Relaxed crystal structures

CdCN2 (P63/mmc), relaxed in r2SCAN:
{"group": "P6_3/mmc", "cell": {"a": 3.546, "c": 9.71}, "sites": [["Cd", "2a", 0, 0, 0], ["C", "2c", "1/3", "2/3", 0.25], ["N", "4f", "1/3", "2/3", 0.1235]]}

ZnCN2 (R3m), relaxed in r2SCAN:
{"group": "R3m", "cell": {"a": 12.942, "c": 3.351}, "sites": [["Zn", "9b", 0.0919, -0.0919, 0], ["N", "9b", 0.1415, -0.1415, 0.493], ["C", "9b", 0.1952, -0.1952, 0.5533], ["N", "9b", 0.2487, -0.2487, 0.6309]]}

ZnCN2 (P3121), relaxed in r2SCAN:
{"group": "P3_121", "cell": {"a": 7.456, "c": 3.284}, "sites": [["Zn", "3a", 0.2707, 0, "1/3"], ["N", "3b", 0.4281, 0, "5/6"], ["C", "3b", 0.5917, 0, "5/6"], ["N", "3b", 0.7566, 0, "5/6"]]}
